Relaxed structures from a DFT study of Ag on Ru's site at the coherent twin boundary on (10-11) in Ru (P63/mmc)

They can include metastable forms and reference structures, such as a clean host or a free molecule. Learned potentials proposed many of the starting structures, and made any amorphous part.

A guest at one site (AgRu251), relaxed in r2SCAN:
252
Lattice="0 -9.7272 0 9.465 4.8636 0 0 0 37.0777" pbc="T T T"
Ru 2.705 -4.646 0.799
Ru 5.408 -4.648 0.798
Ru 8.113 -4.647 0.799
Ru 1.352 0.215 0.798
Ru 4.056 0.217 0.799
Ru 6.761 0.216 0.798
Ru 9.464 0.217 0.799
Ru 0 -7.265 1.139
Ru 2.705 -7.265 1.139
Ru 1.352 -2.404 1.14
Ru 4.057 -2.404 1.142
Ru 6.759 -2.402 1.14
Ru 5.41 2.462 1.14
Ru 8.112 2.46 1.142
Ru 1.352 -5.774 2.842
Ru 4.058 -5.769 2.849
Ru 6.76 -5.771 2.848
Ru 0 -0.909 2.844
Ru 2.705 -0.909 2.844
Ru 5.409 -0.907 2.848
Ru 8.111 -0.906 2.849
Ru 1.352 -8.389 3.194
Ru -0.001 -3.531 3.19
Ru 2.705 -3.531 3.19
Ru 5.412 -3.525 3.19
Ru 8.111 -3.531 3.193
Ru 4.058 1.332 3.193
Ru 6.757 1.339 3.19
Ru 2.706 -6.911 4.909
Ru 5.408 -6.911 4.914
Ru 1.352 -2.042 4.913
Ru 4.059 -2.04 4.916
Ru 6.761 -2.048 4.914
Ru 9.463 -2.048 4.909
Ru 8.11 2.824 4.916
Ru 1.352 -4.655 5.24
Ru 4.044 -4.667 5.243
Ru 6.76 -4.659 5.235
Ru 9.457 -4.664 5.225
Ru 2.712 0.199 5.225
Ru 5.409 0.204 5.235
Ru 8.125 0.196 5.243
Ru 1.352 -8.072 6.878
Ru -0.001 -3.161 6.937
Ru 2.705 -3.161 6.937
Ru 5.41 -3.174 6.939
Ru 8.122 -3.17 6.937
Ru 4.047 1.693 6.937
Ru 6.759 1.69 6.939
Ru 5.408 -5.751 7.326
Ru 2.738 -5.727 7.276
Ru 1.352 -0.877 7.34
Ru 4.063 -0.896 7.321
Ru 6.761 -0.888 7.326
Ru 9.432 -0.864 7.276
Ru 8.106 3.968 7.321
Ag 1.352 -6.926 9.217
Ru 4.066 -6.944 9.217
Ru 9.458 -4.381 9.217
Ru 1.352 -4.257 9.217
Ru 4.056 -4.325 9.217
Ru 6.762 -4.324 9.217
Ru 2.719 -2.084 9.217
Ru 5.418 -2.079 9.217
Ru 8.103 -2.081 9.217
Ru 2.712 0.482 9.217
Ru 5.408 0.539 9.217
Ru 8.114 0.538 9.217
Ru 6.751 2.785 9.217
Ru 9.45 2.78 9.217
Ru 5.408 -5.751 11.107
Ru 1.352 -0.877 11.094
Ru 4.063 -0.896 11.112
Ru 6.761 -0.888 11.107
Ru 8.106 3.968 11.112
Ru 2.738 -5.727 11.158
Ru 9.432 -0.864 11.158
Ru -0.001 -3.161 11.497
Ru 2.705 -3.161 11.497
Ru 5.41 -3.174 11.494
Ru 8.122 -3.17 11.496
Ru 4.047 1.693 11.496
Ru 6.759 1.69 11.494
Ru 1.352 -8.072 11.555
Ru 1.352 -4.655 13.193
Ru 4.044 -4.667 13.191
Ru 6.76 -4.659 13.199
Ru 9.457 -4.664 13.208
Ru 2.712 0.199 13.208
Ru 5.409 0.204 13.199
Ru 8.125 0.196 13.191
Ru 2.706 -6.911 13.524
Ru 5.408 -6.911 13.52
Ru 1.352 -2.042 13.521
Ru 4.059 -2.04 13.518
Ru 6.761 -2.048 13.52
Ru 9.463 -2.048 13.524
Ru 8.11 2.824 13.518
Ru 1.352 -8.389 15.239
Ru -0.001 -3.531 15.243
Ru 2.705 -3.531 15.243
Ru 5.412 -3.525 15.244
Ru 8.111 -3.531 15.24
Ru 4.058 1.332 15.24
Ru 6.757 1.339 15.244
Ru 1.352 -5.774 15.592
Ru 4.058 -5.769 15.585
Ru 6.76 -5.771 15.586
Ru 0 -0.909 15.589
Ru 2.705 -0.909 15.589
Ru 5.409 -0.907 15.586
Ru 8.111 -0.906 15.585
Ru 0 -7.265 17.295
Ru 2.705 -7.265 17.295
Ru 1.352 -2.404 17.294
Ru 4.057 -2.404 17.292
Ru 6.759 -2.402 17.294
Ru 5.41 2.462 17.294
Ru 8.112 2.46 17.292
Ru 2.705 -4.646 17.635
Ru 5.408 -4.648 17.636
Ru 8.113 -4.647 17.635
Ru 1.352 0.215 17.635
Ru 4.056 0.217 17.635
Ru 6.761 0.216 17.636
Ru 9.464 0.217 17.635
Ru 1.352 -6.137 19.347
Ru 4.057 -6.137 19.347
Ru 6.761 -6.137 19.348
Ru 0 -1.274 19.348
Ru 2.704 -1.274 19.348
Ru 5.409 -1.273 19.348
Ru 8.112 -1.274 19.347
Ru 0 -8.382 19.688
Ru 1.352 -3.518 19.687
Ru 4.057 -3.518 19.688
Ru 6.76 -3.518 19.689
Ru 2.705 1.345 19.688
Ru 5.409 1.346 19.689
Ru 8.113 1.346 19.688
Ru 0 -5.012 21.395
Ru 2.704 -5.012 21.395
Ru 5.408 -5.013 21.395
Ru 8.112 -5.013 21.394
Ru 1.352 -0.149 21.394
Ru 4.057 -0.149 21.394
Ru 6.761 -0.149 21.395
Ru 1.352 -7.255 21.741
Ru 4.056 -7.255 21.741
Ru 0 -2.391 21.742
Ru 2.705 -2.391 21.742
Ru 5.409 -2.392 21.741
Ru 8.113 -2.392 21.741
Ru 6.76 2.472 21.741
Ru 0.001 -8.741 23.461
Ru 1.352 -3.878 23.46
Ru 4.057 -3.877 23.461
Ru 6.761 -3.877 23.461
Ru 2.704 0.987 23.461
Ru 5.408 0.986 23.461
Ru 8.113 0.986 23.461
Ru 0 -6.123 23.781
Ru 2.704 -6.123 23.781
Ru 5.409 -6.124 23.781
Ru 1.352 -1.26 23.781
Ru 4.056 -1.26 23.781
Ru 6.76 -1.26 23.781
Ru 8.113 3.604 23.781
Ru 1.352 -7.614 25.479
Ru 4.057 -7.613 25.48
Ru 0 -2.749 25.48
Ru 2.704 -2.749 25.48
Ru 5.408 -2.75 25.48
Ru 8.113 -2.75 25.48
Ru 6.761 2.114 25.48
Ru 1.352 -5.036 25.869
Ru 4.056 -5.035 25.87
Ru 6.76 -5.035 25.87
Ru 0 -0.172 25.87
Ru 2.704 -0.172 25.87
Ru 5.409 -0.172 25.87
Ru 8.113 -0.172 25.87
Ru 1.352 -8.705 27.756
Ru 0 -6.465 27.756
Ru 2.704 -6.465 27.756
Ru 5.408 -6.465 27.756
Ru 0 -3.842 27.756
Ru 2.704 -3.842 27.756
Ru 5.409 -3.841 27.756
Ru 8.113 -3.841 27.756
Ru 1.352 -1.602 27.756
Ru 4.056 -1.602 27.756
Ru 6.761 -1.601 27.756
Ru 4.056 1.022 27.756
Ru 6.76 1.022 27.756
Ru 8.113 3.262 27.756
Ru 1.352 -5.036 29.642
Ru 4.056 -5.035 29.641
Ru 6.76 -5.035 29.641
Ru 0 -0.172 29.641
Ru 2.704 -0.172 29.641
Ru 5.409 -0.172 29.641
Ru 8.113 -0.172 29.641
Ru 1.352 -7.614 30.032
Ru 4.057 -7.613 30.031
Ru 0 -2.749 30.031
Ru 2.704 -2.749 30.031
Ru 5.408 -2.75 30.032
Ru 8.113 -2.75 30.031
Ru 6.761 2.114 30.032
Ru 0 -6.123 31.73
Ru 2.704 -6.123 31.73
Ru 5.409 -6.124 31.73
Ru 1.352 -1.26 31.73
Ru 4.056 -1.26 31.73
Ru 6.76 -1.26 31.73
Ru 8.113 3.604 31.73
Ru 0.001 -8.741 32.05
Ru 2.704 0.987 32.05
Ru 1.352 -3.878 32.051
Ru 4.057 -3.877 32.05
Ru 6.761 -3.877 32.05
Ru 5.408 0.986 32.05
Ru 8.113 0.986 32.05
Ru 1.352 -7.255 33.771
Ru 4.056 -7.255 33.77
Ru 0 -2.391 33.769
Ru 2.705 -2.391 33.769
Ru 5.409 -2.392 33.77
Ru 8.113 -2.392 33.77
Ru 6.76 2.472 33.77
Ru 0 -5.012 34.116
Ru 2.704 -5.012 34.116
Ru 5.408 -5.013 34.116
Ru 8.112 -5.013 34.117
Ru 1.352 -0.149 34.117
Ru 4.057 -0.149 34.117
Ru 6.761 -0.149 34.116
Ru 0 -8.382 35.823
Ru 1.352 -3.518 35.824
Ru 4.057 -3.518 35.824
Ru 6.76 -3.518 35.822
Ru 2.705 1.345 35.823
Ru 5.409 1.346 35.822
Ru 8.113 1.346 35.824
Ru 1.352 -6.137 36.165
Ru 4.057 -6.137 36.165
Ru 6.761 -6.137 36.163
Ru 0 -1.274 36.163
Ru 2.704 -1.274 36.163
Ru 5.409 -1.273 36.163
Ru 8.112 -1.274 36.165

A guest at one site (AgRu251), relaxed in r2SCAN:
252
Lattice="0 -9.7272 0 9.465 4.8636 0 0 0 37.0777" pbc="T T T"
Ru 0 -4.648 0.799
Ru 2.704 -4.648 0.8
Ru 5.408 -4.648 0.799
Ru 8.112 -4.647 0.797
Ru 1.352 0.217 0.797
Ru 4.057 0.217 0.797
Ru 6.761 0.216 0.797
Ru -0.001 -7.266 1.14
Ru 2.704 -7.265 1.141
Ru 1.353 -2.405 1.138
Ru 4.056 -2.405 1.138
Ru 6.761 -2.403 1.138
Ru 5.409 2.461 1.14
Ru 8.113 2.46 1.138
Ru 1.35 -5.776 2.843
Ru 4.059 -5.776 2.843
Ru 6.762 -5.772 2.843
Ru -0.001 -0.91 2.846
Ru 2.704 -0.902 2.849
Ru 5.409 -0.91 2.846
Ru 8.112 -0.909 2.843
Ru 1.351 -8.397 3.19
Ru -0.001 -3.532 3.191
Ru 2.704 -3.524 3.196
Ru 5.409 -3.532 3.191
Ru 8.114 -3.528 3.193
Ru 4.058 1.33 3.19
Ru 6.759 1.336 3.193
Ru 0.004 -6.912 4.923
Ru 2.704 -6.902 4.912
Ru 5.405 -6.912 4.923
Ru 1.347 -2.044 4.904
Ru 4.062 -2.044 4.904
Ru 6.76 -2.043 4.909
Ru 8.113 2.821 4.909
Ru 1.35 -4.66 5.228
Ru 4.059 -4.66 5.228
Ru 6.762 -4.659 5.233
Ru 9.461 -4.662 5.229
Ru 2.704 0.204 5.238
Ru 5.413 0.201 5.229
Ru 8.112 0.204 5.233
Ru 1.339 -8.023 6.916
Ru 2.704 -3.178 6.93
Ru 5.412 -3.172 6.934
Ru 8.117 -3.17 6.944
Ru 4.07 1.704 6.916
Ru 6.757 1.693 6.944
Ru 9.462 1.691 6.934
Ru 2.704 -5.755 7.322
Ru 5.412 -5.738 7.329
Ru 1.342 -0.936 7.281
Ru 4.066 -0.936 7.281
Ru 6.76 -0.885 7.322
Ru 9.462 -0.874 7.329
Ru 8.114 3.978 7.322
Ru 1.344 -6.899 9.217
Ru 4.064 -6.899 9.217
Ru 1.352 -4.31 9.217
Ru 4.057 -4.31 9.217
Ru 6.776 -4.302 9.217
Ru 9.412 -4.303 9.217
Ru 0.003 -2.066 9.217
Ru 2.704 -2.101 9.217
Ru 5.406 -2.066 9.217
Ru 8.106 -2.058 9.217
Ag 2.704 0.545 9.217
Ru 5.462 0.561 9.217
Ru 8.098 0.562 9.217
Ru 6.767 2.806 9.217
Ru 2.704 -5.755 11.112
Ru 5.412 -5.738 11.104
Ru 6.76 -0.885 11.111
Ru 9.462 -0.874 11.104
Ru 8.114 3.978 11.111
Ru 1.342 -0.936 11.152
Ru 4.066 -0.936 11.152
Ru 1.339 -8.023 11.518
Ru 2.704 -3.178 11.503
Ru 5.412 -3.172 11.5
Ru 8.117 -3.17 11.489
Ru 4.07 1.704 11.518
Ru 6.757 1.693 11.489
Ru 9.462 1.691 11.5
Ru 1.35 -4.66 13.205
Ru 4.059 -4.66 13.205
Ru 6.762 -4.659 13.2
Ru 9.461 -4.662 13.205
Ru 2.704 0.204 13.196
Ru 5.413 0.201 13.205
Ru 8.112 0.204 13.2
Ru 0.004 -6.912 13.51
Ru 2.704 -6.902 13.521
Ru 5.405 -6.912 13.51
Ru 1.347 -2.044 13.53
Ru 4.062 -2.044 13.53
Ru 6.76 -2.043 13.524
Ru 8.113 2.821 13.524
Ru 1.351 -8.397 15.243
Ru -0.001 -3.532 15.243
Ru 2.704 -3.524 15.238
Ru 5.409 -3.532 15.243
Ru 8.114 -3.528 15.241
Ru 4.058 1.33 15.243
Ru 6.759 1.336 15.241
Ru 1.35 -5.776 15.591
Ru 4.059 -5.776 15.591
Ru 6.762 -5.772 15.59
Ru -0.001 -0.91 15.587
Ru 2.704 -0.902 15.584
Ru 5.409 -0.91 15.587
Ru 8.112 -0.909 15.59
Ru -0.001 -7.266 17.294
Ru 2.704 -7.265 17.293
Ru 1.353 -2.405 17.295
Ru 4.056 -2.405 17.295
Ru 6.761 -2.403 17.295
Ru 5.409 2.461 17.294
Ru 8.113 2.46 17.295
Ru 0 -4.648 17.635
Ru 2.704 -4.648 17.634
Ru 5.408 -4.648 17.635
Ru 8.112 -4.647 17.637
Ru 1.352 0.217 17.636
Ru 4.057 0.217 17.636
Ru 6.761 0.216 17.637
Ru 1.352 -6.138 19.348
Ru 4.056 -6.138 19.348
Ru 6.761 -6.138 19.348
Ru 0 -1.275 19.348
Ru 2.704 -1.273 19.347
Ru 5.408 -1.275 19.348
Ru 8.113 -1.274 19.348
Ru 0 -8.383 19.688
Ru 1.352 -3.519 19.689
Ru 4.056 -3.519 19.689
Ru 6.761 -3.519 19.689
Ru 2.704 1.345 19.688
Ru 5.409 1.345 19.688
Ru 8.113 1.344 19.689
Ru 0 -5.014 21.395
Ru 2.704 -5.013 21.394
Ru 5.408 -5.014 21.395
Ru 8.113 -5.014 21.395
Ru 1.352 -0.151 21.395
Ru 4.057 -0.151 21.395
Ru 6.76 -0.15 21.395
Ru 1.353 -7.256 21.742
Ru 4.056 -7.256 21.742
Ru 0 -2.392 21.741
Ru 2.704 -2.392 21.741
Ru 5.409 -2.392 21.741
Ru 8.113 -2.393 21.742
Ru 6.761 2.471 21.742
Ru 0 -8.742 23.461
Ru 1.352 -3.878 23.461
Ru 4.056 -3.878 23.461
Ru 6.761 -3.878 23.461
Ru 2.704 0.985 23.462
Ru 5.408 0.985 23.461
Ru 8.113 0.985 23.461
Ru 0 -6.124 23.781
Ru 2.704 -6.125 23.781
Ru 5.409 -6.124 23.781
Ru 1.352 -1.261 23.782
Ru 4.056 -1.261 23.782
Ru 6.761 -1.261 23.782
Ru 8.113 3.603 23.782
Ru 1.352 -7.614 25.48
Ru 4.056 -7.614 25.48
Ru 0 -2.751 25.48
Ru 2.704 -2.751 25.48
Ru 5.408 -2.751 25.48
Ru 8.113 -2.751 25.48
Ru 6.761 2.113 25.48
Ru 1.352 -5.036 25.87
Ru 4.057 -5.036 25.87
Ru 6.761 -5.037 25.87
Ru 0 -0.173 25.87
Ru 2.704 -0.173 25.87
Ru 5.409 -0.173 25.87
Ru 8.113 -0.173 25.87
Ru 1.352 -8.706 27.756
Ru 0 -6.466 27.756
Ru 2.704 -6.466 27.756
Ru 5.409 -6.466 27.756
Ru 0 -3.843 27.756
Ru 2.704 -3.843 27.756
Ru 5.409 -3.843 27.756
Ru 8.113 -3.843 27.756
Ru 1.353 -1.603 27.756
Ru 4.056 -1.603 27.756
Ru 6.761 -1.603 27.756
Ru 4.057 1.021 27.756
Ru 6.76 1.021 27.756
Ru 8.112 3.261 27.756
Ru 1.352 -5.036 29.641
Ru 4.057 -5.036 29.641
Ru 6.761 -5.037 29.641
Ru 0 -0.173 29.641
Ru 2.704 -0.173 29.641
Ru 5.409 -0.173 29.641
Ru 8.113 -0.173 29.641
Ru 1.352 -7.614 30.031
Ru 4.056 -7.614 30.031
Ru 0 -2.751 30.031
Ru 2.704 -2.751 30.031
Ru 5.408 -2.751 30.031
Ru 8.113 -2.751 30.031
Ru 6.761 2.113 30.031
Ru 0 -6.124 31.73
Ru 2.704 -6.125 31.73
Ru 5.409 -6.124 31.73
Ru 1.352 -1.261 31.729
Ru 4.056 -1.261 31.729
Ru 6.761 -1.261 31.729
Ru 8.113 3.603 31.729
Ru 6.761 -3.878 32.05
Ru 2.704 0.985 32.05
Ru 8.113 0.985 32.05
Ru 0 -8.742 32.05
Ru 1.352 -3.878 32.05
Ru 4.056 -3.878 32.05
Ru 5.408 0.985 32.05
Ru 1.353 -7.256 33.769
Ru 4.056 -7.256 33.769
Ru 0 -2.392 33.77
Ru 2.704 -2.392 33.771
Ru 5.409 -2.392 33.77
Ru 8.113 -2.393 33.769
Ru 6.761 2.471 33.769
Ru 0 -5.014 34.117
Ru 2.704 -5.013 34.117
Ru 5.408 -5.014 34.117
Ru 8.113 -5.014 34.116
Ru 1.352 -0.151 34.116
Ru 4.057 -0.151 34.116
Ru 6.76 -0.15 34.116
Ru 0 -8.383 35.823
Ru 1.352 -3.519 35.822
Ru 4.056 -3.519 35.822
Ru 6.761 -3.519 35.822
Ru 2.704 1.345 35.823
Ru 5.409 1.345 35.823
Ru 8.113 1.344 35.822
Ru 1.352 -6.138 36.163
Ru 4.056 -6.138 36.163
Ru 6.761 -6.138 36.163
Ru 0 -1.275 36.163
Ru 2.704 -1.273 36.164
Ru 5.408 -1.275 36.163
Ru 8.113 -1.274 36.163

A guest at one site (AgRu251), relaxed in r2SCAN:
252
Lattice="0 -9.7272 0 9.465 4.8636 0 0 0 37.0777" pbc="T T T"
Ru 2.704 -4.647 0.795
Ru 5.41 -4.645 0.799
Ru 8.112 -4.646 0.799
Ru 1.352 0.216 0.796
Ru 4.056 0.216 0.796
Ru 6.762 0.218 0.799
Ru 9.463 0.218 0.799
Ru 2.704 -7.26 1.14
Ru 1.351 -2.405 1.135
Ru 4.057 -2.405 1.135
Ru 6.762 -2.399 1.136
Ru 9.463 -2.403 1.139
Ru 5.411 2.46 1.139
Ru 8.112 2.464 1.136
Ru 1.35 -5.778 2.838
Ru 4.058 -5.778 2.838
Ru 6.763 -5.771 2.847
Ru 2.704 -0.904 2.841
Ru 5.411 -0.903 2.848
Ru 8.11 -0.908 2.847
Ru 9.462 3.96 2.848
Ru 1.347 -8.396 3.187
Ru 0.009 -3.536 3.197
Ru 2.704 -3.523 3.198
Ru 5.4 -3.536 3.197
Ru 8.114 -3.525 3.194
Ru 4.062 1.331 3.187
Ru 6.76 1.339 3.194
Ru 0.003 -6.906 4.925
Ru 2.704 -6.937 4.881
Ru 5.406 -6.906 4.925
Ru 1.348 -2.035 4.914
Ru 4.061 -2.035 4.914
Ru 6.761 -2.043 4.916
Ru 8.112 2.821 4.916
Ru 6.76 -4.66 5.235
Ru 9.46 -4.663 5.238
Ru 1.336 -4.645 5.199
Ru 4.072 -4.645 5.199
Ru 2.704 0.208 5.237
Ru 5.414 0.201 5.238
Ru 8.114 0.203 5.235
Ru 1.345 -8.064 6.928
Ru 0.008 -3.174 6.939
Ru 5.401 -3.174 6.939
Ru 8.105 -3.172 6.94
Ru 2.704 -3.071 6.922
Ru 4.063 1.663 6.928
Ru 6.769 1.692 6.94
Ag 2.704 -5.683 7.314
Ru 5.45 -5.748 7.337
Ru 1.347 -0.877 7.331
Ru 4.062 -0.877 7.331
Ru 6.773 -0.885 7.331
Ru 9.423 -0.884 7.337
Ru 8.1 3.978 7.331
Ru -0.001 -9.186 9.225
Ru 1.354 -6.954 9.225
Ru 4.055 -6.954 9.225
Ru 6.756 -4.319 9.232
Ru 2.704 -2.079 9.222
Ru 5.418 -2.065 9.22
Ru 8.111 -2.083 9.221
Ru 2.704 0.55 9.239
Ru 5.409 0.542 9.225
Ru 8.117 0.545 9.232
Ru 6.763 2.781 9.221
Ru 9.455 2.799 9.22
Ru 1.326 -4.287 9.31
Ru 4.082 -4.287 9.31
Ru 0.001 -5.759 11.114
Ru 5.408 -5.759 11.114
Ru 2.704 -5.747 11.104
Ru 1.346 -0.889 11.107
Ru 4.062 -0.889 11.107
Ru 6.755 -0.888 11.113
Ru 8.118 3.976 11.113
Ru 1.349 -8.04 11.498
Ru 0.002 -3.182 11.487
Ru 2.704 -3.173 11.498
Ru 5.406 -3.182 11.487
Ru 8.113 -3.17 11.502
Ru 4.06 1.688 11.498
Ru 6.761 1.694 11.502
Ru -0.001 -9.529 13.2
Ru 1.351 -4.666 13.202
Ru 4.058 -4.666 13.202
Ru 6.757 -4.66 13.198
Ru 2.704 0.206 13.194
Ru 5.409 0.198 13.2
Ru 8.116 0.203 13.198
Ru -0.001 -6.912 13.52
Ru 2.704 -6.909 13.516
Ru 5.409 -6.912 13.52
Ru 1.35 -2.045 13.522
Ru 4.058 -2.045 13.522
Ru 6.763 -2.043 13.524
Ru 8.111 2.821 13.524
Ru 1.352 -8.395 15.239
Ru 0 -3.532 15.239
Ru 2.704 -3.531 15.238
Ru 5.408 -3.532 15.239
Ru 8.113 -3.532 15.24
Ru 4.056 1.332 15.239
Ru 6.76 1.331 15.24
Ru 1.353 -5.774 15.587
Ru 4.056 -5.774 15.587
Ru 6.761 -5.774 15.586
Ru 0.001 -0.911 15.585
Ru 2.704 -0.91 15.582
Ru 5.408 -0.911 15.585
Ru 8.113 -0.91 15.586
Ru 0 -7.269 17.292
Ru 2.704 -7.267 17.292
Ru 1.352 -2.405 17.292
Ru 4.056 -2.405 17.292
Ru 6.761 -2.404 17.293
Ru 5.408 2.458 17.292
Ru 8.113 2.459 17.293
Ru 2.704 -4.65 17.633
Ru 0 -4.649 17.633
Ru 5.409 -4.649 17.633
Ru 8.112 -4.649 17.634
Ru 1.353 0.214 17.634
Ru 4.056 0.214 17.634
Ru 6.761 0.215 17.634
Ru 1.352 -6.14 19.346
Ru 4.057 -6.14 19.346
Ru 6.761 -6.139 19.346
Ru 0 -1.276 19.345
Ru 2.704 -1.275 19.346
Ru 5.409 -1.276 19.345
Ru 8.113 -1.276 19.346
Ru 0 -8.384 19.686
Ru 1.353 -3.52 19.687
Ru 4.056 -3.52 19.687
Ru 6.761 -3.52 19.687
Ru 2.704 1.343 19.686
Ru 5.409 1.343 19.686
Ru 8.113 1.343 19.687
Ru 0 -5.015 21.393
Ru 2.704 -5.015 21.393
Ru 5.408 -5.015 21.393
Ru 8.113 -5.015 21.393
Ru 1.352 -0.151 21.393
Ru 4.056 -0.151 21.393
Ru 6.761 -0.151 21.393
Ru 1.352 -7.257 21.74
Ru 4.056 -7.257 21.74
Ru 0 -2.393 21.739
Ru 2.704 -2.394 21.738
Ru 5.409 -2.393 21.739
Ru 8.113 -2.393 21.74
Ru 6.76 2.47 21.74
Ru 0 -8.743 23.46
Ru 1.352 -3.879 23.459
Ru 4.056 -3.879 23.459
Ru 6.761 -3.879 23.459
Ru 2.704 0.985 23.46
Ru 5.409 0.985 23.46
Ru 8.112 0.985 23.459
Ru 0 -6.125 23.78
Ru 2.704 -6.126 23.78
Ru 5.409 -6.125 23.78
Ru 1.352 -1.261 23.78
Ru 4.056 -1.261 23.78
Ru 6.76 -1.262 23.78
Ru 8.113 3.602 23.78
Ru 1.352 -7.615 25.478
Ru 4.056 -7.615 25.478
Ru 0 -2.752 25.478
Ru 2.704 -2.752 25.478
Ru 5.408 -2.752 25.478
Ru 8.113 -2.752 25.478
Ru 6.761 2.112 25.478
Ru 1.352 -5.037 25.868
Ru 4.056 -5.037 25.868
Ru 6.76 -5.037 25.869
Ru 0 -0.174 25.869
Ru 2.704 -0.174 25.869
Ru 5.409 -0.174 25.869
Ru 8.113 -0.174 25.869
Ru 1.352 -8.706 27.754
Ru 0 -6.466 27.754
Ru 2.704 -6.467 27.755
Ru 5.408 -6.466 27.754
Ru 0 -3.843 27.754
Ru 2.704 -3.842 27.754
Ru 5.408 -3.843 27.754
Ru 8.113 -3.843 27.754
Ru 1.352 -1.603 27.754
Ru 4.057 -1.603 27.754
Ru 6.761 -1.603 27.754
Ru 4.057 1.021 27.754
Ru 6.761 1.021 27.754
Ru 8.113 3.261 27.754
Ru 1.352 -5.036 29.64
Ru 4.056 -5.036 29.64
Ru 6.761 -5.037 29.64
Ru 0 -0.173 29.64
Ru 2.704 -0.173 29.64
Ru 5.408 -0.173 29.64
Ru 8.113 -0.173 29.64
Ru 1.352 -7.614 30.029
Ru 4.056 -7.614 30.029
Ru 0 -2.751 30.03
Ru 2.704 -2.752 30.031
Ru 5.409 -2.751 30.03
Ru 8.113 -2.751 30.03
Ru 6.761 2.112 30.03
Ru 0 -6.124 31.729
Ru 2.704 -6.125 31.729
Ru 5.408 -6.124 31.729
Ru 1.352 -1.26 31.728
Ru 4.057 -1.26 31.728
Ru 6.761 -1.261 31.728
Ru 8.113 3.603 31.728
Ru 0 -8.741 32.049
Ru 1.353 -3.877 32.049
Ru 4.056 -3.877 32.049
Ru 6.76 -3.878 32.049
Ru 2.704 0.985 32.049
Ru 5.409 0.986 32.049
Ru 8.113 0.986 32.049
Ru 1.352 -7.256 33.768
Ru 4.057 -7.256 33.768
Ru 0 -2.391 33.769
Ru 2.704 -2.391 33.769
Ru 5.409 -2.391 33.769
Ru 8.113 -2.392 33.769
Ru 6.761 2.472 33.769
Ru -0.001 -5.013 34.116
Ru 2.704 -5.012 34.116
Ru 5.409 -5.013 34.116
Ru 8.113 -5.013 34.115
Ru 1.352 -0.15 34.114
Ru 4.056 -0.15 34.114
Ru 6.761 -0.15 34.115
Ru 0 -8.381 35.821
Ru 1.351 -3.518 35.821
Ru 4.057 -3.518 35.821
Ru 6.761 -3.518 35.821
Ru 2.704 1.344 35.822
Ru 5.409 1.346 35.821
Ru 8.112 1.345 35.821
Ru 1.352 -6.137 36.162
Ru 4.057 -6.137 36.162
Ru 6.762 -6.137 36.162
Ru 0 -1.275 36.164
Ru 2.704 -1.275 36.162
Ru 5.409 -1.275 36.164
Ru 8.112 -1.273 36.162
